Relaxed crystal structures

RhAsSe (Pmn21), relaxed in r2SCAN+rVV10:
{"group": "Pmn2_1", "cell": {"a": 3.736, "b": 4.881, "c": 5.959}, "sites": [["Rh", "2a", 0, 0.2589, 0.002], ["As", "2a", 0, 0.4589, 0.3748], ["Se", "2a", 0, 0.0548, 0.621]]}

RhAsSe (Pbca), relaxed in r2SCAN+rVV10:
{"group": "Pbca", "cell": {"a": 5.954, "b": 5.99, "c": 11.991}, "sites": [["Rh", "8c", 0.9939, 0.1725, 0.3686], ["As", "8c", 0.1192, 0.052, 0.1843], ["Se", "8c", 0.8787, 0.2939, 0.0713]]}

TaAsSe (Immm), relaxed in r2SCAN+rVV10:
{"group": "Immm", "cell": {"a": 3.585, "b": 12.209, "c": 5.125}, "sites": [["Ta", "4g", 0, 0.1209, 0], ["As", "4j", 0.5, 0, 0.2556], ["Se", "4h", 0, 0.2126, 0.5]]}
